Relaxed surfaces of ZrAl8C7 (R-3m)

Miller indices refer to the conventional cell with roughly a = 3.3 Å, c = 57.8 Å. A slab's termination, or an adsorbate's site, needn't be the most stable one. Unless it was free, the lattice is the bulk crystal's, which may come from another functional.

A (10-14) slab (32 Al, 28 C and 4 Zr atoms), relaxed in r2SCAN+rVV10:
64
Lattice="3.339 0 0 0 19.6379 0 0 0 26.3814" pbc="T T F"
Al 0 15.942 7.737
C 0 14.055 7.851
Al 0 12.167 8.303
C 1.67 16.97 8.322
Al 1.67 7.593 8.443
C 1.67 5.718 8.554
Al 1.67 14.065 8.831
Al 1.67 3.825 8.979
C 0 8.624 9.113
C 1.67 11.706 9.15
Zr 0 18.498 9.067
Al 0 5.72 9.548
C 1.67 0.312 9.69
Al 1.67 9.843 9.67
C 0 3.365 9.829
Al 0 1.471 10.278
Al 1.67 16.457 10.396
C 1.67 14.56 10.738
Al 1.67 12.468 11.04
Al 0 8.107 11.107
C 0 17.533 11.107
C 0 6.208 11.454
Al 0 4.106 11.738
Al 0 14.426 11.748
C 1.67 9.268 11.809
Zr 1.67 19.141 11.797
C 0 12.292 12.07
C 0 0.99 12.447
Al 1.67 6.065 12.457
Al 0 10.416 12.523
C 1.67 3.948 12.772
Al 1.67 2.071 13.208
Al 0 16.999 13.174
C 0 15.123 13.609
Al 1.67 8.654 13.859
Al 0 13.005 13.924
C 1.67 18.08 13.934
C 1.67 6.778 14.311
Al 1.67 4.644 14.633
C 0 9.802 14.573
Al 1.67 14.964 14.643
Zr 0 19.567 14.584
C 1.67 12.862 14.928
C 1.67 1.537 15.274
Al 0 6.602 15.341
Al 1.67 10.964 15.275
C 0 4.51 15.644
Al 0 2.613 15.985
Al 1.67 17.599 16.104
C 1.67 15.706 16.553
Al 0 9.228 16.711
C 0 18.758 16.691
Al 1.67 13.35 16.834
C 0 7.364 17.232
Zr 1.67 0.572 17.315
C 1.67 10.446 17.269
Al 0 15.245 17.403
Al 0 5.006 17.55
C 0 13.352 17.827
Al 0 11.478 17.939
C 0 2.1 18.059
Al 1.67 6.903 18.079
C 1.67 5.015 18.531
Al 1.67 3.128 18.644

A (1 1 -2 18) slab (56 Al, 49 C and 7 Zr atoms), relaxed in r2SCAN+rVV10:
112
Lattice="5.7834 0 0 1.9278 21.7054 0 0 0 27.6828" pbc="T T F"
Al 6.33 19.119 7.855
C 5.892 20.887 8.307
C 6.928 17.488 8.619
Al 3.983 21.206 8.622
Al 6.335 6.315 8.75
C 5.855 8.075 9.199
Al 3.931 0.953 9.309
Al 2.841 18.242 9.309
C 2.041 1.307 9.373
Al 3.948 8.427 9.502
C 1.144 4.754 9.611
Zr 2.148 15.571 9.578
C 2.96 20.08 9.805
C 3.879 16.756 10.135
Al 6.826 20.412 10.079
Al 1.981 3.042 10.209
Al 2.863 5.448 10.246
Al 5.83 9.868 10.186
C 3.941 10.247 10.251
C 3.018 13.745 10.334
Al 5.785 17.54 10.378
C 2.931 7.301 10.693
Al 1.074 0.401 10.849
C 4.907 0.612 10.95
C 3.805 3.905 11.027
Al 1.006 7.606 10.974
Zr 4.807 14.741 11.046
Al 3.891 12.015 11.092
Al 5.734 4.763 11.27
C 5.833 19.295 11.326
C 6.808 15.985 11.474
Al 3.923 19.623 11.517
Al 2.962 9.324 11.716
C 1.006 9.503 11.829
C 5.722 12.806 11.807
Al 4.809 2.334 11.89
Al 2.931 16.786 12.025
C 5.77 6.504 12.224
Zr 1.896 13.85 12.262
Al 5.832 21.242 12.348
C 0.939 3.107 12.368
Al 3.86 6.841 12.421
C 3.899 21.52 12.48
Al 2.835 3.998 12.822
Al 6.708 11.218 12.777
C 2.924 18.538 12.829
C 3.919 15.255 13.03
Al 6.777 18.812 12.965
Al 5.767 8.438 13.22
C 2.849 11.969 13.153
Al 1.935 1.52 13.405
C 3.832 8.717 13.365
Al 5.864 16.014 13.447
C 2.855 5.728 13.71
C 3.856 2.377 13.841
Zr 4.819 13.23 13.841
Al 2.926 20.443 13.823
Al 0.93 6.017 13.859
C 6.784 20.732 13.973
Al 3.775 10.446 14.236
Al 5.776 3.235 14.277
C 5.807 17.743 14.318
C 6.79 14.492 14.53
Al 3.872 18.022 14.462
Al 2.862 7.648 14.718
C 5.72 11.206 14.652
Al 4.876 0.757 14.86
C 0.932 7.922 14.853
Al 2.93 15.242 14.906
C 5.74 4.94 15.203
C 0.989 1.648 15.315
Al 3.807 5.218 15.335
Al 5.779 19.619 15.262
Zr 1.96 12.61 15.421
C 3.869 19.956 15.459
Al 0.925 9.674 15.658
Al 2.902 2.421 15.793
C 3.917 13.654 15.876
C 2.849 16.957 15.853
Al 6.677 17.136 15.967
Al 5.716 6.837 16.166
C 2.831 10.475 16.209
C 3.806 7.166 16.357
Al 3.905 21.697 16.412
Zr 4.832 11.719 16.637
Al 5.748 14.445 16.591
C 3.906 0.85 16.656
C 2.804 4.143 16.732
Al 2.85 18.854 16.709
Al 0.854 4.354 16.834
C 6.708 19.159 16.99
Al 3.854 8.92 17.305
C 6.621 12.715 17.349
C 5.698 16.213 17.432
Al 6.776 21.012 17.437
Al 5.73 1.713 17.474
C 5.76 9.704 17.548
Al 3.809 16.592 17.497
Al 2.812 6.048 17.604
C 0.896 6.38 17.878
C 0.783 0 18.072
Zr 1.707 10.889 18.105
Al 5.691 18.033 18.181
C 5.67 3.448 18.309
Al 3.78 3.801 18.374
Al 1.014 8.218 18.374
C 3.784 18.385 18.484
Al 3.304 20.145 18.933
Al 5.656 5.254 19.061
C 2.711 8.972 19.064
C 3.747 5.573 19.376
Al 3.309 7.341 19.828

A (0 1 -1 14) slab (40 Al, 35 C and 5 Zr atoms), relaxed in r2SCAN+rVV10:
80
Lattice="3.339 0 0 0 23.5135 0 0 0 28.1407" pbc="T T F"
Al 0 17.314 7.913
Al 1.67 20.143 8.252
C 0 19.143 8.363
Al 1.67 3.402 8.664
C 0 15.634 8.719
Al 0 6.25 9.014
C 1.67 5.236 9.121
C 1.67 21.782 9.232
C 1.67 1.829 9.624
Zr 0 13.56 9.637
Al 1.67 15.991 9.862
C 0 7.899 9.995
Al 0 21.317 10.071
Al 1.67 23.475 10.138
C 0 11.527 10.275
Al 0 18.501 10.411
Al 0 2.086 10.689
Al 1.67 7.414 10.834
Al 0 9.591 10.933
C 1.67 14.148 10.986
C 1.67 17.633 10.97
Al 1.67 4.573 11.156
C 0 0.044 11.648
C 0 20.173 11.649
C 0 3.731 11.746
Zr 1.67 11.804 11.68
Al 1.67 19.353 12.29
C 1.67 6.251 12.383
C 1.67 9.629 12.408
Al 0 14.279 12.391
Al 1.67 16.746 12.74
Al 0 21.743 12.761
Al 1.67 0.393 12.939
Al 0 5.425 12.999
C 0 12.48 13.393
C 0 15.923 13.367
Al 0 2.836 13.507
Al 1.67 7.818 13.531
C 1.67 1.964 14.076
Zr 0 10.237 14.07
C 1.67 18.51 14.065
C 1.67 21.994 14.07
Al 1.67 12.656 14.61
Al 0 17.638 14.634
C 0 7.994 14.748
C 0 4.552 14.773
Al 0 15.049 15.141
Al 1.67 20.081 15.201
Al 1.67 3.728 15.401
Al 0 22.244 15.379
C 1.67 10.845 15.732
Al 0 6.195 15.75
C 1.67 14.224 15.757
Al 1.67 1.121 15.85
C 0 16.743 16.394
C 0 0.302 16.492
Zr 1.67 8.67 16.46
C 0 20.43 16.493
Al 1.67 15.901 16.985
C 1.67 2.841 17.17
C 1.67 6.326 17.155
Al 0 10.883 17.208
Al 1.67 13.06 17.307
Al 0 18.388 17.452
Al 0 1.974 17.73
C 0 8.947 17.865
Al 1.67 20.513 18.002
C 0 12.575 18.145
Al 0 22.671 18.07
Al 1.67 4.483 18.279
Zr 0 6.914 18.503
C 1.67 18.645 18.517
C 1.67 22.206 18.908
C 1.67 15.239 19.019
Al 0 14.224 19.127
C 0 4.84 19.421
Al 1.67 17.072 19.477
C 0 1.331 19.778
Al 1.67 0.331 19.889
Al 0 3.16 20.228
